Relaxed structures from a DFT study of the Al-terminated θ-CuAl2(110) / 27.8 O atoms per nm² / Al2-terminated θ-CuAl2(110) junction

They can include metastable forms and reference structures, such as a clean host or a free molecule. Learned potentials proposed many of the starting structures, and made any amorphous part.

The stack (Al72Cu39O17), relaxed in r2SCAN under constraints:
128
Lattice="8.3567 0 0 -4.0469 7.3115 0 0 0 43" pbc="T T F"
Al 3.536 1.273 6.5
Al -0.599 3.71 6.5
Al 3.624 6.147 6.5
Cu 1.425 0.054 7.27
Cu -0.642 1.273 7.27
Cu 5.647 2.491 7.27
Cu 3.58 3.71 7.27
Cu 1.512 4.929 7.27
Cu -0.555 6.147 7.27
Al 5.603 0.054 8.041
Al 1.469 2.491 8.041
Al -2.666 4.929 8.041
Al 0 0 9.392
Al 2.85 0.109 9.392
Al 4.222 2.437 9.392
Al -1.285 2.546 9.392
Al 0.088 4.874 9.392
Al 2.937 4.983 9.392
Al 5.603 0.054 10.744
Al 1.469 2.491 10.744
Al -2.666 4.929 10.744
Cu 1.424 0.063 11.484
Cu -0.626 1.278 11.486
Cu 5.645 2.485 11.477
Cu 3.57 3.699 11.473
Cu 1.515 4.921 11.48
Cu -0.556 6.152 11.475
Al -0.585 3.704 12.216
Al 3.633 6.145 12.218
Al 3.508 1.282 12.253
Al 6.37 1.232 13.533
Al 4.961 3.781 13.52
Al 0.854 6.129 13.543
Al 2.175 3.647 13.608
Al -1.952 6.181 13.575
Al 0.77 1.284 13.666
Al -0.555 3.685 14.973
Al 3.634 6.158 14.966
Al 3.426 1.292 15.067
Cu 5.566 0.088 15.538
Cu 5.631 2.477 15.498
Cu -2.644 4.91 15.611
Cu 1.531 4.941 15.709
Cu -0.537 6.154 15.698
Cu 3.594 3.703 15.778
Cu 1.388 0.018 15.855
Cu -0.65 1.276 15.903
Cu 1.437 2.525 15.947
Al 5.196 2.913 17.788
Al -1.617 5.522 17.799
Al 1.054 7.044 17.856
Al 4.13 7.116 17.944
Al -0.071 2.738 18.004
Al 2.586 4.387 17.968
O -1.582 3.734 18.355
O 2.594 6.191 18.378
O 5.127 1.354 18.758
O -3.012 6.101 18.827
O -0.291 6.257 18.798
O 4.055 3.825 18.874
O 1.238 3.642 18.954
O -0.165 1.239 19.073
Al 4.901 4.887 20.092
Al 4.968 1.527 20.507
Al -0.591 6.257 20.528
Al 1.102 3.79 20.701
Al -0.38 1.21 20.821
O 3.532 0.632 21.043
O -1.897 5.231 21.056
O 6.354 0.606 21.191
O -0.399 2.95 21.155
O 5.094 3.165 21.227
O 3.573 5.344 21.212
O 0.868 5.475 21.188
O 2.356 2.999 21.654
O 0.828 0.478 21.868
Al 2.245 6.318 22.034
Al -1.701 3.782 22.147
Al 2.381 1.315 22.277
Al 3.704 3.969 22.428
Al -3.337 7.048 23.676
Al 4.994 2.075 24.215
Al 0.818 4.536 24.219
Cu 2.954 5.748 24.291
Cu 5.046 4.566 24.36
Cu 2.858 0.882 24.524
Cu -1.252 3.313 24.46
Cu 0.895 6.967 24.47
Cu 0.825 2.104 24.615
Al 7.119 0.827 25.232
Al -1.311 5.811 25.219
Al 2.916 3.345 25.367
Al 1.431 0.772 26.635
Al 4.284 0.94 26.629
Al 5.668 3.311 26.596
Al 1.572 5.751 26.601
Al 4.343 5.761 26.558
Al 0.13 3.404 26.652
Al 7.047 0.875 27.93
Al -1.238 5.763 27.932
Al 2.912 3.334 27.989
Cu 2.862 0.885 28.694
Cu 0.795 2.104 28.694
Cu -1.272 3.322 28.694
Cu 5.017 4.541 28.694
Cu 2.95 5.76 28.694
Cu 0.883 6.978 28.694
Al 4.974 2.104 29.464
Al 0.839 4.541 29.464
Al -3.296 6.978 29.464
Al -0.63 2.049 30.816
Al 2.22 2.158 30.816
Al 3.593 4.487 30.816
Al -1.915 4.595 30.816
Al -0.542 6.924 30.816
Al 2.308 7.032 30.816
Al 4.974 2.104 32.167
Al 0.839 4.541 32.167
Al -3.296 6.978 32.167
Cu 2.862 0.885 32.937
Cu 0.795 2.104 32.937
Cu -1.272 3.322 32.937
Cu 5.017 4.541 32.937
Cu 2.95 5.76 32.937
Cu 0.883 6.978 32.937
Al 7.041 0.885 33.708
Al 2.906 3.322 33.708
Al -1.228 5.76 33.708

The stack (Al72Cu39O17), relaxed in r2SCAN under constraints:
128
Lattice="8.3567 0 0 -4.0469 7.3115 0 0 0 43" pbc="T T F"
Al 3.536 1.273 6.5
Al -0.599 3.71 6.5
Al 3.624 6.147 6.5
Cu 1.425 0.054 7.27
Cu -0.642 1.273 7.27
Cu 5.647 2.491 7.27
Cu 3.58 3.71 7.27
Cu 1.512 4.929 7.27
Cu -0.555 6.147 7.27
Al 5.603 0.054 8.041
Al 1.469 2.491 8.041
Al -2.666 4.929 8.041
Al 0 0 9.392
Al 2.85 0.109 9.392
Al 4.222 2.437 9.392
Al -1.285 2.546 9.392
Al 0.088 4.874 9.392
Al 2.937 4.983 9.392
Al 5.603 0.054 10.744
Al 1.469 2.491 10.744
Al -2.666 4.929 10.744
Cu 1.428 0.069 11.475
Cu -0.63 1.276 11.486
Cu 5.643 2.49 11.476
Cu 3.571 3.702 11.475
Cu 1.518 4.919 11.485
Cu -0.555 6.152 11.474
Al -0.586 3.704 12.212
Al 3.638 6.141 12.227
Al 3.509 1.288 12.254
Al 6.368 1.266 13.539
Al 4.955 3.765 13.545
Al 0.876 6.14 13.531
Al 0.784 1.3 13.643
Al 2.189 3.674 13.634
Al -1.987 6.157 13.55
Al -0.55 3.698 14.971
Al 3.639 6.16 14.986
Al 3.445 1.333 15.06
Cu 5.569 0.093 15.518
Cu 5.641 2.487 15.563
Cu -0.539 6.172 15.583
Cu -2.63 4.919 15.662
Cu 1.411 0.036 15.816
Cu 3.601 3.742 15.813
Cu 1.525 4.952 15.789
Cu -0.643 1.291 15.855
Cu 1.44 2.527 15.925
Al 5.428 3.25 17.805
Al -1.397 5.852 17.791
Al 5.374 0.105 17.869
Al 0.07 0.129 17.976
Al 0.189 3.109 18.004
Al 2.822 4.731 17.982
O -1.342 4.064 18.352
O 2.838 6.526 18.404
O 5.389 1.703 18.791
O -0.057 6.622 18.762
O 4.3 4.178 18.884
O -2.758 6.445 18.863
O 1.484 3.992 18.979
O 0.085 1.594 19.062
Al 5.147 5.227 20.116
Al 5.222 1.879 20.535
Al -0.349 6.613 20.501
Al 1.35 4.147 20.721
Al -0.126 1.566 20.817
O 3.779 0.982 21.042
O -1.639 5.579 21.06
O 6.613 0.96 21.203
O -0.151 3.302 21.164
O 5.344 3.52 21.245
O 3.819 5.693 21.232
O 1.114 5.84 21.177
O 2.604 3.354 21.67
O 1.078 0.835 21.871
Al 2.489 6.671 22.04
Al -1.447 4.139 22.158
Al 2.633 1.665 22.277
Al 3.945 4.323 22.457
Al 0.959 0.11 23.686
Al 5.251 2.453 24.228
Al 1.073 4.914 24.228
Cu 3.207 6.123 24.304
Cu 5.301 4.944 24.374
Cu 5.196 0.033 24.477
Cu 3.112 1.259 24.529
Cu -0.996 3.691 24.472
Cu 1.079 2.479 24.622
Al 7.373 1.203 25.244
Al -1.057 6.188 25.23
Al 3.169 3.719 25.381
Al 1.691 1.154 26.647
Al 4.542 1.319 26.636
Al 5.926 3.691 26.609
Al 1.83 6.131 26.613
Al 4.602 6.142 26.565
Al 0.388 3.785 26.66
Al 7.311 1.265 27.94
Al -0.972 6.153 27.941
Al 3.176 3.725 28
Cu 5.194 0.056 28.703
Cu 3.127 1.275 28.703
Cu 1.059 2.494 28.703
Cu -1.008 3.712 28.703
Cu 5.282 4.931 28.703
Cu 3.214 6.149 28.703
Al 1.016 0.056 29.474
Al 5.238 2.494 29.474
Al 1.103 4.931 29.474
Al 3.769 0.002 30.825
Al 6.619 0.111 30.825
Al -0.365 2.439 30.825
Al 2.484 2.548 30.825
Al 3.857 4.876 30.825
Al -1.65 4.985 30.825
Al 1.016 0.056 32.176
Al 5.238 2.494 32.176
Al 1.103 4.931 32.176
Cu 5.194 0.056 32.947
Cu 3.127 1.275 32.947
Cu 1.059 2.494 32.947
Cu -1.008 3.712 32.947
Cu 5.282 4.931 32.947
Cu 3.214 6.149 32.947
Al 7.305 1.275 33.717
Al 3.17 3.712 33.717
Al -0.964 6.149 33.717

The stack (Al72Cu39O17), relaxed in r2SCAN under constraints:
128
Lattice="8.3567 0 0 -4.0469 7.3115 0 0 0 43" pbc="T T F"
Al 3.536 1.273 6.5
Al -0.599 3.71 6.5
Al 3.624 6.147 6.5
Cu 1.425 0.054 7.27
Cu -0.642 1.273 7.27
Cu 5.647 2.491 7.27
Cu 3.58 3.71 7.27
Cu 1.512 4.929 7.27
Cu -0.555 6.147 7.27
Al 5.603 0.054 8.041
Al 1.469 2.491 8.041
Al -2.666 4.929 8.041
Al 0 0 9.392
Al 2.85 0.109 9.392
Al 4.222 2.437 9.392
Al -1.285 2.546 9.392
Al 0.088 4.874 9.392
Al 2.937 4.983 9.392
Al 5.603 0.054 10.744
Al 1.469 2.491 10.744
Al -2.666 4.929 10.744
Cu 1.429 0.066 11.48
Cu -0.648 1.271 11.476
Cu 5.647 2.5 11.477
Cu 3.583 3.713 11.486
Cu 1.516 4.915 11.481
Cu -0.549 6.155 11.472
Al 3.541 1.29 12.249
Al -0.605 3.708 12.216
Al 3.627 6.139 12.221
Al 0.767 1.361 13.546
Al -2.013 6.06 13.512
Al 0.915 6.182 13.522
Al 6.313 1.292 13.579
Al 2.21 3.697 13.624
Al 4.947 3.685 13.633
Al -0.585 3.709 14.939
Al 3.634 6.14 14.978
Al 3.579 1.369 15.057
Cu 1.467 0.078 15.548
Cu -0.553 6.184 15.482
Cu 5.604 0.058 15.711
Cu -0.625 1.276 15.67
Cu 1.503 4.937 15.715
Cu 1.477 2.481 15.845
Cu 5.695 2.512 15.815
Cu -2.653 4.942 15.784
Cu 3.579 3.772 15.903
Al -1.578 3.754 17.771
Al 0.03 6.355 17.758
Al 1.372 0.663 17.906
Al 6.69 0.693 17.868
Al 4.216 5.263 17.917
Al 1.569 3.682 18.001
O -0.016 4.581 18.356
O 4.139 7.054 18.351
O -1.39 6.999 18.745
O 6.791 2.253 18.815
O 5.669 4.72 18.85
O 1.306 7.16 18.77
O 2.871 4.555 18.947
O 1.458 2.128 19.007
Al -1.813 5.793 20.035
Al 6.625 2.438 20.548
Al 1.045 7.178 20.505
Al 2.754 4.717 20.689
Al 1.277 2.122 20.77
O 5.179 1.545 21.043
O -0.259 6.141 21.008
O 1.25 3.862 21.113
O -0.335 1.523 21.195
O -1.619 4.085 21.224
O -3.131 6.263 21.172
O 2.511 6.402 21.167
O 4.008 3.927 21.64
O 2.482 1.403 21.831
Al 3.903 7.228 22.01
Al -0.048 4.703 22.113
Al 4.023 2.244 22.261
Al 5.361 4.9 22.406
Al 2.361 0.669 23.649
Al 6.654 3.013 24.201
Al 2.476 5.474 24.195
Cu -1.651 5.503 24.336
Cu 4.612 6.68 24.267
Cu 0.409 4.251 24.429
Cu 6.6 0.592 24.453
Cu 4.515 1.818 24.503
Cu 2.483 3.038 24.586
Al 0.421 1.763 25.21
Al 0.346 6.747 25.196
Al 4.572 4.28 25.346
Al -2.349 6.701 26.531
Al 3.095 1.713 26.615
Al 5.949 1.88 26.606
Al -1.022 4.253 26.574
Al 1.794 4.341 26.624
Al 3.236 6.687 26.581
Al 0.363 1.823 27.906
Al 0.435 6.711 27.908
Al 4.584 4.283 27.966
Cu 6.602 0.615 28.67
Cu 4.535 1.833 28.67
Cu 2.467 3.052 28.67
Cu 0.4 4.27 28.67
Cu -1.667 5.489 28.67
Cu 4.622 6.707 28.67
Al 2.423 0.615 29.44
Al 6.646 3.052 29.44
Al 2.511 5.489 29.44
Al 5.177 0.56 30.792
Al -0.33 0.669 30.792
Al 1.042 2.997 30.792
Al 3.892 3.106 30.792
Al 5.265 5.435 30.792
Al -0.242 5.543 30.792
Al 2.423 0.615 32.143
Al 6.646 3.052 32.143
Al 2.511 5.489 32.143
Cu 6.602 0.615 32.914
Cu 4.535 1.833 32.914
Cu 2.467 3.052 32.914
Cu 0.4 4.27 32.914
Cu -1.667 5.489 32.914
Cu 4.622 6.707 32.914
Al 0.356 1.833 33.684
Al 4.578 4.27 33.684
Al 0.444 6.707 33.684

The stack (Al74Cu40O17), relaxed in r2SCAN under constraints:
131
Lattice="8.3567 0 0 -4.0469 7.3115 0 0 0 43" pbc="T T F"
Al 3.536 1.273 6.5
Al -0.599 3.71 6.5
Al 3.624 6.147 6.5
Cu 1.425 0.054 7.27
Cu -0.642 1.273 7.27
Cu 5.647 2.491 7.27
Cu 3.58 3.71 7.27
Cu 1.512 4.929 7.27
Cu -0.555 6.147 7.27
Al 5.603 0.054 8.041
Al 1.469 2.491 8.041
Al -2.666 4.929 8.041
Al 0 0 9.392
Al 2.85 0.109 9.392
Al 4.222 2.437 9.392
Al -1.285 2.546 9.392
Al 0.088 4.874 9.392
Al 2.937 4.983 9.392
Al 5.603 0.054 10.744
Al 1.469 2.491 10.744
Al -2.666 4.929 10.744
Cu 1.413 0.042 11.497
Cu -0.642 1.279 11.485
Cu 5.669 2.51 11.491
Cu 3.584 3.733 11.508
Cu 1.509 4.929 11.5
Cu -0.559 6.116 11.478
Al 3.544 1.269 12
Al -0.594 3.706 12.313
Al 3.613 6.16 12.254
Al 6.318 1.248 13.613
Al 0.747 1.326 13.569
Al 2.168 3.726 13.6
Al 4.995 3.735 13.589
Al -1.961 6.098 13.567
Al 0.877 6.167 13.613
Al 3.569 1.24 14.536
Al 3.588 6.268 14.979
Al -0.59 3.728 15.059
Cu 1.472 0.103 15.647
Cu 1.552 2.473 15.745
Cu 5.545 2.466 15.745
Cu -0.55 6.198 15.729
Cu -0.632 1.323 15.812
Cu -2.691 4.967 15.757
Cu 1.549 4.951 15.795
Cu 5.572 0.094 15.866
Al 3.587 3.742 16.053
Al 3.405 1.098 17.096
Al -3.71 6.799 17.644
Al -0.94 5.31 17.935
Al 0.55 2.603 17.978
Al 5.864 2.634 18.146
Al 1.967 5.182 18.195
O -0.942 3.547 18.377
O -2.361 6.048 18.832
O 3.435 6.053 18.777
O 0.429 0.997 18.861
O 1.822 3.504 18.887
O 0.477 5.94 18.881
O 3.252 1.108 18.96
O 6.007 1.104 19.041
O 4.613 3.54 19.028
Al 4.697 0.172 19.886
Al 1.802 0.286 19.948
Al 3.181 2.863 19.971
Al 4.732 5.093 20.032
Al 7.353 0.414 20.085
O -3.62 6.798 20.918
O 3.313 4.389 20.976
O 1.967 6.825 20.967
O -0.818 6.92 21.014
O 1.961 1.802 21.093
O -2.251 4.367 21.051
O -0.919 1.905 21.172
O 4.502 1.869 21.239
Al -0.874 5.249 21.674
Al 5.973 2.747 21.851
Al 2.301 5.42 21.989
Al 0.53 2.291 22.125
Al 3.292 1.018 22.293
Cu -3.626 6.847 23.134
Cu 0.515 4.404 23.26
Al 6.683 0.731 24.051
Al 2.505 3.223 24.204
Al -1.61 5.621 24.236
Cu -1.7 3.146 24.289
Cu 2.585 5.655 24.419
Cu 0.504 6.864 24.441
Cu 2.461 0.764 24.477
Cu 0.395 1.974 24.53
Cu 4.634 4.426 24.478
Al 4.616 1.977 25.284
Al -3.698 6.842 25.533
Al 0.442 4.424 25.635
Al -1.02 1.938 26.627
Al -2.318 4.405 26.62
Al 3.215 4.391 26.639
Al -0.908 6.828 26.635
Al 1.909 6.888 26.63
Al 1.825 2.017 26.652
Al 4.59 1.97 27.98
Al -3.688 6.848 28.115
Al 0.447 4.41 28.172
Cu 2.473 0.753 28.744
Cu 0.406 1.972 28.744
Cu -1.661 3.191 28.744
Cu 4.628 4.409 28.744
Cu 2.561 5.628 28.744
Cu 0.494 6.846 28.744
Al 6.652 0.753 29.515
Al 2.517 3.191 29.515
Al -1.617 5.628 29.515
Al 1.049 0.699 30.866
Al 3.898 0.808 30.866
Al 5.271 3.136 30.866
Al -0.236 3.245 30.866
Al 1.136 5.573 30.866
Al 3.986 5.682 30.866
Al 6.652 0.753 32.218
Al 2.517 3.191 32.218
Al -1.617 5.628 32.218
Cu 2.473 0.753 32.988
Cu 0.406 1.972 32.988
Cu -1.661 3.191 32.988
Cu 4.628 4.409 32.988
Cu 2.561 5.628 32.988
Cu 0.494 6.846 32.988
Al 4.584 1.972 33.758
Al 0.45 4.409 33.758
Al -3.685 6.846 33.758

The stack (Al74Cu40O17), relaxed in r2SCAN under constraints:
131
Lattice="8.3567 0 0 -4.0469 7.3115 0 0 0 43" pbc="T T F"
Al 3.536 1.273 6.5
Al -0.599 3.71 6.5
Al 3.624 6.147 6.5
Cu 1.425 0.054 7.27
Cu -0.642 1.273 7.27
Cu 5.647 2.491 7.27
Cu 3.58 3.71 7.27
Cu 1.512 4.929 7.27
Cu -0.555 6.147 7.27
Al 5.603 0.054 8.041
Al 1.469 2.491 8.041
Al -2.666 4.929 8.041
Al 0 0 9.392
Al 2.85 0.109 9.392
Al 4.222 2.437 9.392
Al -1.285 2.546 9.392
Al 0.088 4.874 9.392
Al 2.937 4.983 9.392
Al 5.603 0.054 10.744
Al 1.469 2.491 10.744
Al -2.666 4.929 10.744
Cu 1.413 0.041 11.5
Cu -0.64 1.278 11.483
Cu 5.668 2.507 11.485
Cu 3.579 3.733 11.505
Cu 1.506 4.929 11.502
Cu -0.56 6.116 11.479
Al 3.544 1.27 11.992
Al -0.597 3.705 12.304
Al 3.61 6.159 12.255
Al 6.311 1.219 13.589
Al 0.726 1.322 13.575
Al 2.16 3.714 13.595
Al 4.992 3.749 13.564
Al -1.96 6.09 13.57
Al 0.874 6.154 13.621
Al 3.553 1.215 14.521
Al -0.585 3.723 15.034
Al 3.58 6.271 14.983
Cu 1.464 0.094 15.627
Cu 5.537 2.459 15.642
Cu 1.55 2.46 15.735
Cu -0.556 6.186 15.739
Cu 1.543 4.943 15.806
Cu -2.69 4.95 15.786
Cu 5.563 0.093 15.896
Cu -0.648 1.324 15.852
Al 3.579 3.73 16.016
Al 3.406 1.073 17.097
Al -3.605 6.762 17.645
Al 5.961 2.577 17.907
Al 0.632 2.564 17.977
Al -0.851 5.282 17.951
Al 2.048 5.157 18.178
O -0.878 3.501 18.413
O -2.278 6.017 18.848
O 3.523 6.025 18.791
O 0.519 0.956 18.878
O 1.927 3.475 18.885
O 0.579 5.938 18.88
O 3.314 1.07 18.977
O 6.104 1.235 19.192
O 4.856 3.409 19.181
Al 4.745 0.116 19.943
Al 1.896 0.256 19.985
Al 3.216 2.816 20.014
Al 7.489 0.336 20.107
Al 4.823 5.104 20.062
Al 6.028 2.64 20.592
O -3.519 6.762 20.944
O -2.136 4.35 21.019
O 3.402 4.367 20.969
O 2.071 6.796 20.964
O 2.023 1.787 21.14
O -0.801 1.895 21.125
O -0.748 6.874 21.069
O 4.55 1.793 21.176
Al -0.899 5.234 21.862
Al 2.408 5.406 22.018
Al 0.571 2.347 22.155
Al 3.396 1.012 22.338
Cu -3.457 6.855 23.242
Cu 0.669 4.432 23.338
Al 6.892 0.84 24.136
Al 2.731 3.3 24.269
Al -1.402 5.722 24.352
Cu 2.798 5.734 24.448
Cu 0.725 6.946 24.527
Cu 2.687 0.854 24.574
Cu 0.609 2.044 24.566
Cu 4.852 4.519 24.643
Cu -1.413 3.281 24.665
Al 4.851 2.064 25.353
Al -3.494 6.944 25.638
Al 0.685 4.527 25.726
Al 2.043 2.094 26.744
Al 3.424 4.474 26.745
Al -0.667 6.945 26.738
Al 2.124 6.955 26.723
Al -0.777 1.997 26.764
Al -2.077 4.551 26.781
Al 4.818 2.048 28.065
Al -3.457 6.932 28.213
Al 0.678 4.496 28.273
Cu 2.702 0.838 28.856
Cu 0.635 2.056 28.856
Cu -1.433 3.275 28.856
Cu 4.857 4.493 28.856
Cu 2.789 5.712 28.856
Cu 0.722 6.931 28.856
Al 6.88 0.838 29.627
Al 2.746 3.275 29.627
Al -1.389 5.712 29.627
Al 1.277 0.783 30.978
Al 4.127 0.892 30.978
Al 5.499 3.22 30.978
Al -0.008 3.329 30.978
Al 1.365 5.658 30.978
Al 4.214 5.766 30.978
Al 6.88 0.838 32.329
Al 2.746 3.275 32.329
Al -1.389 5.712 32.329
Cu 2.702 0.838 33.1
Cu 0.635 2.056 33.1
Cu -1.433 3.275 33.1
Cu 4.857 4.493 33.1
Cu 2.789 5.712 33.1
Cu 0.722 6.931 33.1
Al 4.813 2.056 33.87
Al 0.678 4.493 33.87
Al -3.456 6.931 33.87

The stack (Al72Cu39O17), relaxed in r2SCAN under constraints:
128
Lattice="8.3567 0 0 -4.0469 7.3115 0 0 0 43" pbc="T T F"
Al 3.536 1.273 6.5
Al -0.599 3.71 6.5
Al 3.624 6.147 6.5
Cu 1.425 0.054 7.27
Cu -0.642 1.273 7.27
Cu 5.647 2.491 7.27
Cu 3.58 3.71 7.27
Cu 1.512 4.929 7.27
Cu -0.555 6.147 7.27
Al 5.603 0.054 8.041
Al 1.469 2.491 8.041
Al -2.666 4.929 8.041
Al 0 0 9.392
Al 2.85 0.109 9.392
Al 4.222 2.437 9.392
Al -1.285 2.546 9.392
Al 0.088 4.874 9.392
Al 2.937 4.983 9.392
Al 5.603 0.054 10.744
Al 1.469 2.491 10.744
Al -2.666 4.929 10.744
Cu 1.416 0.053 11.477
Cu -0.634 1.281 11.487
Cu 5.646 2.489 11.479
Cu 3.575 3.707 11.475
Cu 1.517 4.927 11.477
Cu -0.552 6.15 11.474
Al 3.51 1.279 12.221
Al -0.581 3.712 12.239
Al 3.625 6.146 12.236
Al 6.355 1.218 13.547
Al 4.973 3.78 13.528
Al 0.781 1.303 13.612
Al 2.173 3.657 13.593
Al 0.846 6.142 13.567
Al -1.927 6.173 13.561
Al 3.514 1.3 14.948
Al -0.554 3.691 14.969
Al 3.593 6.125 14.973
Cu 5.655 2.488 15.52
Cu 5.582 0.081 15.62
Cu -2.651 4.941 15.615
Cu 3.602 3.671 15.746
Cu 1.519 4.918 15.712
Cu -0.624 1.262 15.825
Cu -0.547 6.156 15.787
Cu 1.469 2.496 15.947
Al 1.424 0.052 16.047
Al 5.205 2.52 17.843
Al -1.568 5.096 17.854
Al 0.971 6.702 17.888
Al 2.548 3.952 17.978
Al -0.074 2.257 18.11
O -1.557 3.316 18.399
O 2.436 5.756 18.395
O 5.168 0.971 18.835
O -2.961 5.601 18.843
O 4.031 3.429 18.897
O -0.322 5.912 18.883
O 1.202 3.243 18.986
Al 3.885 6.425 19.097
O -0.185 0.849 19.336
Al 4.997 4.388 20.22
Al 5.05 1.237 20.598
Al -0.536 5.995 20.63
Al 1.155 3.545 20.731
O 3.741 5.588 20.735
Al -0.343 1.049 21.107
O 3.61 0.365 21.159
O 5.313 2.868 21.169
O -1.859 5.025 21.191
O 0.99 5.248 21.194
O -0.33 2.777 21.319
O 6.405 0.383 21.398
O 2.462 2.82 21.57
Al 2.481 5.958 21.986
O 0.931 0.405 22.109
Al -1.698 3.568 22.228
Al 2.531 1.232 22.319
Cu 2.79 3.625 23.433
Al -3.388 7.245 23.904
Al 4.86 2.37 24.324
Al 0.714 4.795 24.309
Cu 2.854 5.999 24.414
Cu -1.382 3.563 24.596
Cu 4.899 4.809 24.598
Cu 2.766 1.173 24.689
Cu 0.726 2.378 24.738
Cu 0.771 7.232 24.679
Al 7.007 1.077 25.329
Al -1.411 6.053 25.355
Al 2.814 3.619 25.761
Al 4.235 6.048 26.738
Al 1.327 1.062 26.791
Al 4.173 1.202 26.807
Al 5.579 3.566 26.776
Al 0.013 3.65 26.797
Al 1.455 6.004 26.764
Al 6.936 1.136 28.056
Al -1.353 6.03 28.085
Al 2.799 3.59 28.304
Cu 2.749 1.15 28.872
Cu 0.682 2.369 28.872
Cu -1.385 3.588 28.872
Cu 4.904 4.806 28.872
Cu 2.837 6.025 28.872
Cu 0.769 7.243 28.872
Al 4.86 2.369 29.642
Al 0.726 4.806 29.642
Al -3.409 7.243 29.642
Al -0.743 2.315 30.994
Al 2.107 2.423 30.994
Al 3.479 4.752 30.994
Al -2.028 4.86 30.994
Al -0.655 7.189 30.994
Al 2.194 7.298 30.994
Al 4.86 2.369 32.345
Al 0.726 4.806 32.345
Al -3.409 7.243 32.345
Cu 2.749 1.15 33.115
Cu 0.682 2.369 33.115
Cu -1.385 3.588 33.115
Cu 4.904 4.806 33.115
Cu 2.837 6.025 33.115
Cu 0.769 7.243 33.115
Al 6.927 1.15 33.886
Al 2.793 3.588 33.886
Al -1.342 6.025 33.886

The stack (Al72Cu39O17), relaxed in r2SCAN under constraints:
128
Lattice="8.3567 0 0 -4.0469 7.3115 0 0 0 43" pbc="T T F"
Al 3.536 1.273 6.5
Al -0.599 3.71 6.5
Al 3.624 6.147 6.5
Cu 1.425 0.054 7.27
Cu -0.642 1.273 7.27
Cu 5.647 2.491 7.27
Cu 3.58 3.71 7.27
Cu 1.512 4.929 7.27
Cu -0.555 6.147 7.27
Al 5.603 0.054 8.041
Al 1.469 2.491 8.041
Al -2.666 4.929 8.041
Al 0 0 9.392
Al 2.85 0.109 9.392
Al 4.222 2.437 9.392
Al -1.285 2.546 9.392
Al 0.088 4.874 9.392
Al 2.937 4.983 9.392
Al 5.603 0.054 10.744
Al 1.469 2.491 10.744
Al -2.666 4.929 10.744
Cu 1.428 0.059 11.49
Cu -0.658 1.265 11.483
Cu 5.646 2.484 11.495
Cu 3.589 3.708 11.484
Cu 1.511 4.929 11.475
Cu -0.548 6.155 11.472
Al -0.607 3.706 12.21
Al 3.615 6.149 12.216
Al 3.552 1.27 12.27
Al 0.709 1.292 13.55
Al 2.201 3.697 13.543
Al -1.942 6.043 13.532
Al 4.955 3.655 13.628
Al 0.854 6.214 13.576
Al 6.306 1.263 13.655
Al -0.601 3.681 14.958
Al 3.624 6.129 14.955
Al 3.644 1.255 15.106
Cu 1.461 0.04 15.541
Cu 1.511 2.459 15.556
Cu 1.525 4.902 15.598
Cu -2.663 4.92 15.664
Cu -0.549 6.136 15.75
Cu -0.622 1.241 15.828
Cu 5.657 0 15.884
Cu 5.7 2.506 15.886
Cu 3.583 3.685 15.868
Al 0.632 5.46 17.828
Al -0.843 2.666 17.887
Al 3.353 7.048 17.901
Al 2.229 2.801 17.964
Al 4.84 4.242 18.018
Al -1.962 6.918 17.953
O 0.633 3.677 18.358
O 4.808 6.05 18.354
O 2.101 1.203 18.544
O -2.004 3.696 18.841
O 2.011 6.157 18.782
O -0.737 5.999 18.887
O 7.531 1.203 18.977
O 3.519 3.528 19.045
Al -1.14 4.737 20.088
Al 1.8 6.072 20.527
Al 7.459 1.304 20.711
Al 3.392 3.496 20.789
O 0.441 5.098 21.044
O 5.963 0.408 21.152
O 3.217 5.239 21.225
O -0.924 3 21.283
O -2.448 5.101 21.259
O 1.89 2.767 21.382
O 0.397 0.435 21.584
O 4.683 2.728 21.741
Al 4.602 6.026 22.098
O 3.197 0.234 22.158
Al 0.561 3.743 22.217
Al 4.793 1.039 22.38
Al 1.781 1.296 22.425
Al 6.061 3.713 22.442
Al -0.805 6.583 23.834
Al 7.427 1.63 24.29
Al 3.295 4.101 24.328
Cu 1.203 2.805 24.419
Cu -0.841 4.128 24.372
Cu -2.945 5.329 24.363
Cu 5.331 0.45 24.619
Cu 3.35 6.521 24.582
Cu 3.29 1.682 24.705
Al 1.171 5.347 25.297
Al 1.217 0.369 25.354
Al 5.393 2.92 25.441
Al -0.206 2.881 26.645
Al -1.54 5.311 26.62
Al 3.878 0.329 26.706
Al 6.753 0.522 26.713
Al 2.579 2.947 26.725
Al 4.031 5.292 26.686
Al 1.153 0.433 28.031
Al 1.219 5.309 27.995
Al 5.375 2.887 28.061
Cu 5.322 0.439 28.764
Cu 3.255 1.657 28.764
Cu 1.188 2.876 28.764
Cu -0.88 4.094 28.764
Cu 5.41 5.313 28.764
Cu 3.343 6.532 28.764
Al 7.433 1.657 29.534
Al 3.299 4.094 29.534
Al -0.836 6.532 29.534
Al 1.83 1.603 30.886
Al 4.68 1.712 30.886
Al 6.052 4.04 30.886
Al 0.545 4.149 30.886
Al 1.918 6.477 30.886
Al -3.589 6.586 30.886
Al 7.433 1.657 32.237
Al 3.299 4.094 32.237
Al -0.836 6.532 32.237
Cu 5.322 0.439 33.007
Cu 3.255 1.657 33.007
Cu 1.188 2.876 33.007
Cu -0.88 4.094 33.007
Cu 5.41 5.313 33.007
Cu 3.343 6.532 33.007
Al 1.144 0.439 33.778
Al 5.366 2.876 33.778
Al 1.232 5.313 33.778
